Relaxed surfaces of Te3CaCuLi3 (P21/m)

Miller indices refer to the conventional cell with roughly a = 7.7 Å, b = 4.5 Å, c = 11.3 Å, beta = 103.2°. A slab's termination, or an adsorbate's site, needn't be the most stable one. Unless it was free, the lattice is the bulk crystal's, which may come from another functional.

A (001) slab (2 Ca, 2 Cu, 6 Li and 6 Te atoms), relaxed in r2SCAN+rVV10 with the first 4 atoms held:
16
Lattice="4.4624 0 0 0 7.7422 0 0 0 24.2107" pbc="T T F"
Cu 1.116 1.936 11.227
Li 3.347 5.81 11.174
Te 3.347 3.171 12.071
Te 1.116 7.142 12.111
Li 3.347 0.659 7.699
Li 1.116 4.498 7.657
Te 3.347 5.804 8.343
Te 1.116 1.935 8.496
Li 3.347 3.225 9.39
Li 1.116 7.098 9.381
Ca 3.347 0.65 13.936
Ca 1.116 4.495 13.942
Te 3.347 5.771 15.831
Te 1.116 1.944 15.913
Cu 3.347 3.212 15.872
Li 1.116 7.041 16.676

A (10-1) slab (4 Ca, 4 Cu, 12 Li and 12 Te atoms), relaxed in r2SCAN+rVV10:
32
Lattice="4.4624 0 0 0 12.1369 0 0 0 27.9014" pbc="T T F"
Li 3.347 0.549 7.918
Te 3.347 7.432 8.211
Cu 1.116 8.692 8.345
Te 1.116 11.268 8.513
Ca 1.116 5.295 8.853
Te 3.347 3.083 9.005
Li 3.347 9.955 9.414
Li 1.116 1.668 9.842
Li 3.347 7.22 11.024
Li 1.116 11.079 11.34
Te 1.116 5.801 11.912
Ca 3.347 3.578 12.222
Te 3.347 9.761 12.199
Te 1.116 1.354 12.608
Li 1.116 8.325 12.998
Cu 3.347 0.072 13.327
Cu 1.116 5.509 14.574
Li 3.347 9.393 14.904
Te 3.347 4.227 15.293
Ca 1.116 2.003 15.679
Te 1.116 7.957 15.702
Te 3.347 11.917 15.989
Li 3.347 6.639 16.561
Li 1.116 10.498 16.877
Li 3.347 3.913 18.059
Li 1.116 7.763 18.487
Te 1.116 2.497 18.896
Ca 3.347 0.286 19.048
Te 3.347 6.45 19.388
Cu 3.347 9.025 19.556
Te 1.116 10.285 19.69
Li 1.116 5.031 19.983

A (10-2) slab (6 Ca, 6 Cu, 18 Li and 18 Te atoms), relaxed in r2SCAN+rVV10:
48
Lattice="4.4624 0 0 0 16.9357 0 0 0 28.6927" pbc="T T F"
Te 1.116 4.709 7.476
Li 3.347 0.234 7.82
Te 1.116 15.601 7.865
Ca 3.347 6.853 8.246
Li 3.347 14.19 8.194
Cu 3.347 3.779 8.334
Te 1.116 9.024 8.579
Li 3.347 10.493 8.674
Li 1.116 0.287 10.071
Te 3.347 1.9 10.073
Li 1.116 14.191 10.286
Te 3.347 12.59 10.479
Ca 1.116 4.085 10.62
Li 1.116 10.918 10.642
Cu 1.116 7.784 10.925
Te 3.347 6.272 11.238
Te 1.116 15.808 12.492
Cu 3.347 14.341 12.649
Li 3.347 11.205 12.856
Te 1.116 9.549 12.991
Ca 3.347 1.066 13.154
Li 3.347 8.028 13.265
Li 3.347 4.83 13.6
Te 1.116 3.218 13.746
Te 3.347 12.987 14.946
Li 1.116 11.376 15.092
Li 1.116 8.177 15.428
Ca 1.116 15.14 15.538
Te 3.347 6.657 15.702
Li 1.116 5.001 15.837
Cu 1.116 1.865 16.044
Te 3.347 0.398 16.2
Te 1.116 9.934 17.455
Cu 3.347 8.421 17.767
Li 3.347 5.288 18.051
Ca 3.347 12.121 18.073
Te 1.116 3.615 18.214
Li 3.347 2.015 18.406
Te 1.116 14.306 18.619
Li 3.347 15.918 18.622
Li 1.116 5.713 20.018
Te 3.347 7.181 20.114
Ca 1.116 9.352 20.447
Cu 1.116 12.426 20.359
Li 1.116 2.015 20.498
Te 3.347 0.605 20.828
Li 1.116 15.971 20.873
Te 3.347 11.497 21.217

A (113) slab (10 Ca, 10 Cu, 30 Li and 30 Te atoms), relaxed in r2SCAN+rVV10:
80
Lattice="8.9361 0 0 4.4296 16.949 0 0 0 26.2488" pbc="T T F"
Te 12.205 13.631 7.547
Te 7.834 13.676 7.559
Li 5.568 12.261 7.81
Te 3.33 7.429 7.911
Li 10.041 8.997 7.918
Te 7.827 7.489 7.992
Li 10.047 5.926 8.134
Li 5.582 8.871 8.068
Li 5.579 6.009 8.224
Ca 5.535 15.745 8.292
Ca 10.037 15.721 8.317
Cu 10.012 12.604 8.373
Te 3.325 1.014 8.558
Te 7.841 0.959 8.675
Li 5.585 2.434 8.721
Cu 1.122 2.105 9.199
Li 3.331 9.118 10.107
Cu 7.79 9.07 10.127
Te 5.618 10.704 10.056
Te 9.968 10.685 10.064
Li 3.353 6.065 10.331
Li 7.804 6.094 10.337
Te 10.039 4.37 10.431
Te 5.588 4.485 10.538
Li 3.358 2.834 10.7
Li 7.804 2.8 10.719
Ca 7.794 12.893 10.655
Ca 12.25 12.897 10.651
Cu 12.223 16.622 10.997
Li 7.783 16.659 11.045
Te 10.061 15.047 11.344
Te 5.503 15.078 11.279
Te 3.37 7.762 12.531
Te 7.771 7.77 12.481
Li 10.048 6.184 12.609
Cu 5.578 6.273 12.668
Li 1.116 3.033 12.91
Li 5.58 3.062 12.901
Te 7.807 1.419 13.078
Ca 5.592 9.918 13.101
Ca 10.002 9.973 13.148
Te 3.357 1.523 13.171
Li 10.014 16.829 13.347
Li 5.542 16.859 13.338
Cu 10.016 13.618 13.581
Li 5.546 13.707 13.64
Te 3.288 12.129 13.718
Te 7.823 12.122 13.767
Te 5.533 4.844 14.905
Te 10.092 4.813 14.97
Li 7.811 3.232 15.204
Cu 3.371 3.269 15.252
Li 3.36 0.142 15.53
Li 7.807 0.108 15.549
Ca 3.344 6.994 15.598
Ca 7.8 6.998 15.594
Te 10.006 15.406 15.711
Te 5.555 15.521 15.818
Li 7.79 13.798 15.911
Li 12.241 13.826 15.918
Li 3.327 10.774 16.141
Cu 7.804 10.821 16.122
Te 5.627 9.206 16.184
Te 9.976 9.187 16.193
Cu 1.107 0.837 17.05
Li 5.579 0.508 17.527
Te 3.324 1.983 17.574
Te 7.839 1.928 17.691
Ca 5.557 4.17 17.931
Cu 5.583 7.287 17.876
Ca 1.123 4.146 17.957
Li 10.015 13.882 18.025
Li 5.547 13.965 18.115
Li 10.012 11.02 18.181
Li 5.553 10.894 18.33
Te 7.767 12.402 18.257
Te 3.328 12.462 18.338
Li 10.026 7.63 18.439
Te 7.76 6.216 18.69
Te 3.389 6.261 18.702
